Relaxed surfaces of CaPdO3 (Cmcm)

Miller indices refer to the conventional cell with roughly a = 3.1 Å, b = 9.9 Å, c = 7.3 Å. A slab's termination, or an adsorbate's site, needn't be the most stable one. Unless it was free, the lattice is the bulk crystal's, which may come from another functional.

A (130) slab (10 Ca, 30 O and 10 Pd atoms), relaxed in r2SCAN+rVV10:
50
Lattice="6.7327 0 0 0 7.3489 0 0 0 25.0926" pbc="T T F"
O 4.111 1.837 7.475
Ca 1.744 1.837 7.576
O 6.554 0.33 7.875
O 6.554 3.344 7.875
Pd 4.635 0.045 8.12
Pd 4.635 3.629 8.12
O 2.604 3.963 8.324
O 2.604 7.061 8.324
Ca 0.814 5.512 8.377
O 5.25 5.512 8.488
O 1.942 1.837 9.798
Ca 6.411 1.837 9.753
O 4.46 0.335 10.055
O 4.46 3.339 10.055
Pd 2.481 3.677 10.317
Pd 2.481 7.346 10.317
O 0.527 4.028 10.554
O 0.527 6.995 10.554
O 3.082 5.512 10.793
Ca 5.391 5.512 10.788
Ca 4.251 1.837 12.049
O 6.528 1.837 12.028
O 2.353 0.343 12.344
O 2.353 3.331 12.344
Pd 0.366 0 12.546
Pd 0.366 3.674 12.546
O 5.112 4.018 12.749
O 5.112 7.006 12.749
Ca 3.214 5.512 13.044
O 0.937 5.512 13.064
Ca 2.074 1.837 14.305
O 4.383 1.837 14.299
O 0.205 0.354 14.539
O 0.205 3.321 14.539
Pd 4.984 0.003 14.776
Pd 4.984 3.671 14.776
O 3.005 4.01 15.038
O 3.005 7.013 15.038
Ca 1.054 5.512 15.34
O 5.523 5.512 15.295
O 2.215 1.837 16.604
Ca 6.651 1.837 16.715
O 4.861 0.288 16.768
O 4.861 3.386 16.768
Pd 2.829 3.719 16.972
Pd 2.829 7.304 16.972
O 0.911 4.005 17.218
O 0.911 7.019 17.218
Ca 5.721 5.512 17.516
O 3.354 5.512 17.618

A (011) slab (8 Ca, 24 O and 8 Pd atoms), relaxed in r2SCAN+rVV10:
40
Lattice="3.0863 0 0 0 12.2308 0 0 0 25.9178" pbc="T T F"
O 1.543 1.066 7.488
O 0 10.821 7.614
O 1.543 4.34 7.978
Ca 0 2.372 8.403
Pd 0 5.526 8.465
Pd 1.543 11.694 8.546
O 1.543 6.87 8.69
Ca 0 8.712 8.715
O 0 0.303 9.604
O 1.543 9.972 9.661
O 1.543 2.645 10.366
O 0 5.181 10.447
O 0 8.235 11.074
Ca 1.543 0.339 11.418
Pd 0 3.428 11.409
Ca 1.543 6.456 11.543
Pd 1.543 9.476 11.575
O 0 10.704 12.035
O 0 1.708 12.406
O 1.543 4.229 12.482
O 0 6.478 13.436
O 1.543 8.999 13.512
O 1.543 0.003 13.882
Pd 0 1.231 14.343
Ca 0 4.251 14.375
Pd 1.543 7.279 14.509
Ca 0 10.368 14.499
O 1.543 2.472 14.843
O 1.543 5.526 15.471
O 0 8.062 15.552
O 0 0.735 16.256
O 1.543 10.404 16.314
Ca 1.543 1.995 17.203
O 0 3.837 17.228
Pd 0 11.244 17.371
Pd 1.543 5.181 17.453
Ca 1.543 8.335 17.514
O 0 6.367 17.94
O 1.543 12.117 18.304
O 0 9.641 18.429

A (001) slab (4 Ca, 12 O and 4 Pd atoms), relaxed in r2SCAN+rVV10 with the first 7 atoms held:
20
Lattice="3.0863 0 0 1.5432 4.8884 0 0 0 28.2289" pbc="T T F"
Pd 0 0 11.533
O 1.543 1.273 11.881
Ca 3.086 2.453 13.37
O 1.543 4.121 13.37
O 1.543 1.273 14.859
Pd 0 0 15.207
O 3.086 3.616 15.556
O 1.543 1.216 7.541
Pd 3.086 0.048 7.956
O 3.086 3.676 8.236
Ca 1.543 2.493 9.577
O 3.086 0.82 9.73
O 3.086 3.622 11.179
Ca 1.543 2.402 17.007
O 3.086 0.755 17.06
O 3.086 3.57 18.489
Pd 1.543 4.817 18.91
O 1.543 1.184 19.336
Ca 3.086 2.551 20.514
O 1.543 4.092 20.767

A (131) slab (20 Ca, 60 O and 20 Pd atoms), relaxed in r2SCAN+rVV10:
100
Lattice="7.9707 0 0 -3.5852 12.9793 0 0 0 25.7374" pbc="T T F"
O 2.884 3.512 7.869
O 1.19 9.844 7.925
Pd 4.131 2.07 8.081
O 5.356 0.629 8.44
O 3.443 7.319 8.431
O 0.436 3.05 8.528
Ca 4.217 5.276 8.472
O 6.024 6.598 8.514
O -1.251 9.368 8.517
Ca 2.485 11.522 8.546
O 7.931 0.109 8.581
O 5.728 3.478 8.634
Ca -0.025 5.348 8.57
Ca -1.769 11.608 8.574
Pd 6.975 1.789 8.694
Pd 5.083 8.326 8.695
O 4.218 10.147 8.778
O 2.569 1.065 9.016
O 0.622 7.412 9.479
Pd 2.079 2.986 9.598
Pd 0.428 9.33 9.551
O 0.149 11.35 9.933
O 1.813 4.914 10.01
Ca 4.496 0.461 10.645
O 6.429 1.901 10.618
Ca 2.649 7.044 10.551
O 4.703 8.408 10.619
O 3.814 2.724 10.672
Pd 5.524 3.719 10.716
O -0.732 4.756 10.678
O 2.128 9.259 10.653
O -2.407 11.275 10.731
Ca 0.616 0.493 10.788
O 4.624 5.52 10.835
Ca -1.286 6.98 10.788
Pd 3.853 10.242 10.767
O 2.947 12.034 10.893
O 1.198 2.712 11.445
O -0.531 9.209 11.435
Pd 0.926 4.701 11.8
Pd -0.737 11.178 11.765
O 2.587 0.195 12.112
O 0.668 6.664 12.176
O 5.274 3.813 12.724
Ca 3.264 2.377 12.825
O 2.637 4.572 12.812
Pd 4.33 5.616 12.845
Ca 1.459 8.852 12.781
O 3.539 10.296 12.787
O 0.955 11.068 12.811
O -0.044 0.168 12.926
Ca 7.3 2.363 12.913
O 6.023 6.651 12.926
Pd 2.648 12.103 12.893
O 5.29 0.926 13.014
O 3.439 7.423 12.95
Ca 5.519 8.867 12.956
O 0.006 4.545 13.625
O -1.661 11.055 13.562
Pd 1.666 0.039 13.937
Pd -0.255 6.541 13.973
O 1.395 2.028 14.292
O -0.461 8.51 14.302
O 4.031 5.685 14.844
Ca 1.977 4.247 14.95
Ca 0.293 10.739 14.95
O 2.354 12.199 14.903
Pd 5.039 1.021 15.021
O 1.415 6.444 15.006
Pd 3.125 7.477 14.971
O 6.749 2.016 15.066
O 4.135 2.839 15.119
Ca 6.067 4.278 15.092
O 4.851 8.46 15.084
O 2.276 9.311 15.118
O -0.261 12.964 15.06
Ca 4.33 10.675 15.186
O -2.805 12.805 15.728
O -1.141 6.369 15.805
Pd 0.514 1.754 16.14
Pd -1.42 8.389 16.187
O -1.614 10.307 16.258
O 0.024 3.675 16.722
Pd 3.589 2.95 17.043
O 2.761 7.572 16.96
Pd 1.895 9.393 17.042
O 4.835 1.262 17.103
O 2.157 1.689 17.209
O 2.632 4.631 17.156
Ca 0.777 6.111 17.164
Ca 4.493 6.197 17.191
O 0.259 8.351 17.221
O 0.955 11.121 17.224
Ca -0.967 12.371 17.167
O 5.207 4.111 17.298
O 3.536 10.4 17.306
Ca 2.762 12.443 17.265
Pd 6.432 2.67 17.657
O 5.789 7.875 17.813
O -0.292 1.228 17.868
